Relaxed crystal structures

TaSe2 (P63mc), relaxed in rev-vdW-DF2:
{"group": "P6_3mc", "cell": {"a": 3.447, "c": 25.497}, "sites": [["Ta", "2b", "1/3", "2/3", 0], ["Ta", "2b", "1/3", "2/3", 0.2483], ["Se", "2a", 0, 0, 0.0657], ["Se", "2a", 0, 0, 0.4339], ["Se", "2b", "1/3", "2/3", 0.6824], ["Se", "2b", "1/3", "2/3", 0.8143]]}

TaMoSe (P4/nmm), relaxed in rev-vdW-DF2:
{"group": "P4/nmm", "origin": 2, "cell": {"a": 3.318, "c": 10.001}, "sites": [["Mo", "2c", 0.25, 0.25, 0.0736], ["Ta", "2c", 0.25, 0.25, 0.7731], ["Se", "2c", 0.25, 0.25, 0.3563]]}

Ta5Re2Se2 (I4/mmm), relaxed in rev-vdW-DF2:
{"group": "I4/mmm", "cell": {"a": 3.228, "c": 31.11}, "sites": [["Ta", "2a", 0, 0, 0], ["Re", "4e", 0, 0, 0.4489], ["Ta", "4e", 0, 0, 0.1], ["Ta", "4e", 0, 0, 0.3424], ["Se", "4e", 0, 0, 0.203]]}

Ta6RhSe2 (I4/mmm), relaxed in rev-vdW-DF2:
{"group": "I4/mmm", "cell": {"a": 3.32, "c": 29.752}, "sites": [["Rh", "2a", 0, 0, 0], ["Ta", "4e", 0, 0, 0.4478], ["Ta", "4e", 0, 0, 0.1046], ["Ta", "4e", 0, 0, 0.3416], ["Se", "4e", 0, 0, 0.2021]]}

Ta6RhSe2 (I4/mmm), relaxed in r2SCAN+rVV10:
{"group": "I4/mmm", "cell": {"a": 3.31, "c": 29.869}, "sites": [["Rh", "2a", 0, 0, 0], ["Ta", "4e", 0, 0, 0.4481], ["Ta", "4e", 0, 0, 0.1046], ["Ta", "4e", 0, 0, 0.3415], ["Se", "4e", 0, 0, 0.2011]]}

Ta6RhS2 (I4/mmm), relaxed in rev-vdW-DF2:
{"group": "I4/mmm", "cell": {"a": 3.282, "c": 28.267}, "sites": [["Rh", "2a", 0, 0, 0], ["Ta", "4e", 0, 0, 0.4446], ["Ta", "4e", 0, 0, 0.1116], ["Ta", "4e", 0, 0, 0.3287], ["S", "4e", 0, 0, 0.208]]}

Ta7PdSe (P4/nmm), relaxed in rev-vdW-DF2:
{"group": "P4/nmm", "origin": 2, "cell": {"a": 3.323, "c": 29.169}, "sites": [["Pd", "2c", 0.25, 0.25, 0.027], ["Ta", "2c", 0.25, 0.25, 0.9258], ["Ta", "2c", 0.25, 0.25, 0.1315], ["Ta", "2c", 0.25, 0.25, 0.8141], ["Ta", "2c", 0.25, 0.25, 0.2422], ["Ta", "2c", 0.25, 0.25, 0.701], ["Ta", "2c", 0.25, 0.25, 0.3532], ["Ta", "2c", 0.25, 0.25, 0.5906], ["Se", "2c", 0.25, 0.25, 0.4528]]}

Ta7PdTe (P4/nmm), relaxed in rev-vdW-DF2:
{"group": "P4/nmm", "origin": 2, "cell": {"a": 3.352, "c": 29.949}, "sites": [["Pd", "2c", 0.25, 0.25, 0.026], ["Ta", "2c", 0.25, 0.25, 0.9286], ["Ta", "2c", 0.25, 0.25, 0.1267], ["Ta", "2c", 0.25, 0.25, 0.8208], ["Ta", "2c", 0.25, 0.25, 0.2332], ["Ta", "2c", 0.25, 0.25, 0.7125], ["Ta", "2c", 0.25, 0.25, 0.3404], ["Ta", "2c", 0.25, 0.25, 0.6074], ["Te", "2c", 0.25, 0.25, 0.4469]]}

Hf2Ta2PdSe (P4/nmm), relaxed in rev-vdW-DF2:
{"group": "P4/nmm", "origin": 2, "cell": {"a": 3.394, "c": 19.766}, "sites": [["Ta", "2c", 0.25, 0.25, 0.04], ["Ta", "2c", 0.25, 0.25, 0.8828], ["Pd", "2c", 0.25, 0.25, 0.1986], ["Hf", "2c", 0.25, 0.25, 0.7234], ["Hf", "2c", 0.25, 0.25, 0.3717], ["Se", "2c", 0.25, 0.25, 0.5681]]}

Ta2Bi (P4/nmm), relaxed in rev-vdW-DF2:
{"group": "P4/nmm", "origin": 2, "cell": {"a": 3.468, "c": 11.227}, "sites": [["Ta", "2c", 0.25, 0.25, 0.0705], ["Ta", "2c", 0.25, 0.25, 0.8022], ["Bi", "2c", 0.25, 0.25, 0.3574]]}

Ta6PdBiSe (P4mm), relaxed in rev-vdW-DF2:
{"group": "P4mm", "cell": {"a": 3.359, "c": 30.91}, "sites": [["Se", "1a", 0, 0, 0], ["Ta", "1b", 0.5, 0.5, 0.0404], ["Ta", "1a", 0, 0, 0.0932], ["Ta", "1b", 0.5, 0.5, 0.1436], ["Ta", "1a", 0, 0, 0.1924], ["Bi", "1b", 0.5, 0.5, 0.255], ["Bi", "1a", 0, 0, 0.3596], ["Ta", "1b", 0.5, 0.5, 0.4229], ["Ta", "1a", 0, 0, 0.4708], ["Ta", "1b", 0.5, 0.5, 0.5217], ["Ta", "1a", 0, 0, 0.576], ["Pd", "1b", 0.5, 0.5, 0.6193], ["Pd", "1a", 0, 0, 0.6697], ["Ta", "1b", 0.5, 0.5, 0.7144], ["Ta", "1a", 0, 0, 0.7677], ["Ta", "1b", 0.5, 0.5, 0.818], ["Ta", "1a", 0, 0, 0.8709], ["Se", "1b", 0.5, 0.5, 0.9113]]}

Ta4PdPb (P4/nmm), relaxed in r2SCAN+rVV10:
{"group": "P4/nmm", "origin": 2, "cell": {"a": 3.316, "c": 21.149}, "sites": [["Pd", "2c", 0.25, 0.25, 0.037], ["Ta", "2c", 0.25, 0.25, 0.8986], ["Ta", "2c", 0.25, 0.25, 0.1816], ["Ta", "2c", 0.25, 0.25, 0.7429], ["Ta", "2c", 0.25, 0.25, 0.3284], ["Pb", "2c", 0.25, 0.25, 0.5736]]}

Ta6PdSbSe (P4mm), relaxed in rev-vdW-DF2:
{"group": "P4mm", "cell": {"a": 3.371, "c": 29.903}, "sites": [["Se", "1a", 0, 0, 0], ["Ta", "1b", 0.5, 0.5, 0.0416], ["Ta", "1a", 0, 0, 0.0959], ["Ta", "1b", 0.5, 0.5, 0.1479], ["Ta", "1a", 0, 0, 0.2], ["Sb", "1b", 0.5, 0.5, 0.2531], ["Sb", "1a", 0, 0, 0.3494], ["Ta", "1b", 0.5, 0.5, 0.4035], ["Ta", "1a", 0, 0, 0.4547], ["Ta", "1b", 0.5, 0.5, 0.5074], ["Ta", "1a", 0, 0, 0.5629], ["Pd", "1b", 0.5, 0.5, 0.6076], ["Pd", "1a", 0, 0, 0.6594], ["Ta", "1b", 0.5, 0.5, 0.7053], ["Ta", "1a", 0, 0, 0.7603], ["Ta", "1b", 0.5, 0.5, 0.812], ["Ta", "1a", 0, 0, 0.8667], ["Se", "1b", 0.5, 0.5, 0.9082]]}
